Relaxed structures from a DFT study of C on Si's site next to a vacancy of Si in SiC (P63mc); 4H polytype, on the hexagonal site of Si and the quasi-cubic site of Si

They can include metastable forms, forms that only their symmetry keeps from distorting, and reference structures, such as a clean host or a free molecule. Many lattices were held, and may come from another functional. Learned potentials proposed many of the starting structures, and made any amorphous part.

A supercell with the defect (81 C and 78 Si atoms, charge -3, net moment 1 μB), relaxed in HSE06:
159
Lattice="-6.1558 10.6622 0 7.6948 -2.6655 -10.0772 -12.3116 -5.3311 0" pbc="T T T"
C -6.155 -5.332 -8.194
C -3.078 -5.331 -8.189
C -7.699 -2.669 -8.189
C -4.616 -2.667 -8.189
C -1.534 -2.663 -8.182
C 1.537 -2.669 -8.192
C 4.615 -2.665 -8.186
C -9.235 -0.001 -8.191
C -6.153 -0.001 -8.183
C -3.078 -0.006 -8.178
C -0.001 0 -8.191
C 3.081 -0.003 -8.183
C -10.777 2.662 -8.188
C -7.694 2.668 -8.183
C -1.568 2.67 -8.233
C 1.535 2.665 -8.191
C -6.161 5.333 -8.178
C -3.088 5.306 -8.233
C -0.004 5.328 -8.188
C -4.617 2.667 -8.012
Si -4.614 -6.219 -7.563
Si -6.153 -3.553 -7.563
Si -3.077 -3.554 -7.565
Si -0.003 -3.568 -7.56
Si -7.683 -0.88 -7.566
Si -4.619 -0.884 -7.555
Si -1.551 -0.885 -7.56
Si 1.537 -0.892 -7.56
Si -9.22 1.782 -7.566
Si -6.118 1.799 -7.574
Si -3.13 1.793 -7.578
Si -0.024 1.785 -7.583
Si 3.076 1.777 -7.557
Si -7.691 4.438 -7.555
Si -4.628 4.39 -7.577
Si -1.56 4.43 -7.581
Si 1.538 4.444 -7.562
Si -3.083 7.085 -7.58
Si -0.001 7.104 -7.558
Si 4.627 -0.885 -7.544
C -9.232 -3.555 -5.664
C -6.153 -3.554 -5.673
C -3.075 -3.553 -5.671
C -10.776 -0.889 -5.663
C -7.699 -0.892 -5.668
C -1.532 -0.892 -5.659
C 1.548 -0.887 -5.665
C -12.312 1.776 -5.665
C -9.239 1.775 -5.668
C 0 1.78 -5.675
C -10.771 4.443 -5.673
C -1.547 4.438 -5.67
C -6.155 7.114 -5.658
C -3.071 7.111 -5.676
C -7.665 -6.203 -5.639
C -4.617 -0.905 -5.637
C -6.184 1.761 -5.641
C -3.053 1.755 -5.644
C -7.709 4.45 -5.637
C -4.621 4.477 -5.643
Si -4.618 2.666 -5.093
Si -9.216 -5.33 -5.026
Si -6.111 -5.305 -4.983
Si -10.769 -2.666 -5.038
Si -7.688 -2.663 -5.037
Si -4.615 -2.694 -5.019
Si -1.536 -2.664 -5.041
Si -9.231 0.002 -5.038
Si -6.161 -0.001 -5.033
Si -3.073 -0.004 -5.033
Si 0.007 0.002 -5.042
Si -13.843 2.677 -5.03
Si -10.769 2.668 -5.038
Si -7.699 2.662 -5.032
Si -1.543 2.657 -5.039
Si -9.257 5.346 -5.02
Si -6.156 5.337 -5.032
Si -3.086 5.337 -5.035
Si -0.006 5.332 -5.038
Si -4.61 7.997 -5.041
C -9.187 -5.331 -3.157
C -7.686 -2.661 -3.168
C 0.017 0.003 -3.151
C -13.827 2.702 -3.159
C -10.764 2.668 -3.168
C -4.618 2.665 -3.164
C -4.606 -2.848 -3.11
C -10.764 -2.667 -3.147
C -12.311 0.004 -3.147
C -9.233 0 -3.15
C -6.143 -0.028 -3.142
C -3.087 -0.035 -3.141
C -7.711 2.688 -3.142
C -1.536 2.661 -3.144
C -6.189 5.336 -3.14
C -3.073 5.344 -3.143
C -12.119 5.441 -3.075
C -9.385 5.429 -3.111
C -7.688 7.999 -3.149
C -4.607 8 -3.15
C -10.729 6.243 -2.554
Si -10.732 -4.446 -2.502
Si -12.305 -1.776 -2.513
Si -9.214 -1.783 -2.504
Si -6.146 -1.833 -2.515
Si -3.089 -1.826 -2.51
Si -13.837 0.923 -2.5
Si -10.769 0.906 -2.504
Si -7.696 0.886 -2.518
Si -4.617 0.884 -2.525
Si -1.537 0.874 -2.519
Si -15.362 3.567 -2.512
Si -9.276 3.587 -2.516
Si -6.159 3.554 -2.525
Si -3.081 3.556 -2.525
Si -7.741 6.231 -2.511
Si -4.625 6.224 -2.518
Si -6.146 8.886 -2.52
Si -7.626 -4.423 -2.443
Si -12.26 3.6 -2.444
C -10.581 6.329 -0.989
C -12.297 3.391 -0.68
C -13.983 6.311 -0.678
C -10.796 -4.454 -0.613
C -12.31 -1.778 -0.62
C -9.234 -1.752 -0.611
C -6.173 -1.775 -0.629
C -13.869 0.874 -0.611
C -10.749 0.873 -0.611
C -7.692 0.889 -0.623
C -4.622 0.886 -0.623
C -1.548 0.885 -0.623
C -9.238 3.535 -0.629
C -3.084 3.543 -0.625
C -15.384 3.555 -0.622
C -6.154 3.551 -0.622
C -7.693 6.213 -0.62
C -4.618 6.218 -0.623
C -9.237 8.888 -0.618
C -6.161 8.88 -0.623
Si -9.284 5.314 -0.072
Si -10.811 7.959 -0.071
Si -10.761 -2.672 -0.008
Si -7.707 -2.718 -0.01
Si -12.31 0.012 -0.008
Si -9.237 -0.004 0.001
Si -6.164 -0.012 -0.01
Si -3.084 -0.003 -0.003
Si -0.005 -0.001 -0.004
Si -16.913 2.673 -0.007
Si -13.798 2.699 -0.017
Si -10.822 2.677 -0.01
Si -7.705 2.664 -0.01
Si -4.619 2.658 -0.002
Si -1.538 2.665 -0.008
Si -6.158 5.33 -0.007
Si -3.078 5.325 -0.005
Si -15.333 5.357 -0.017
Si -7.704 7.989 -0.002
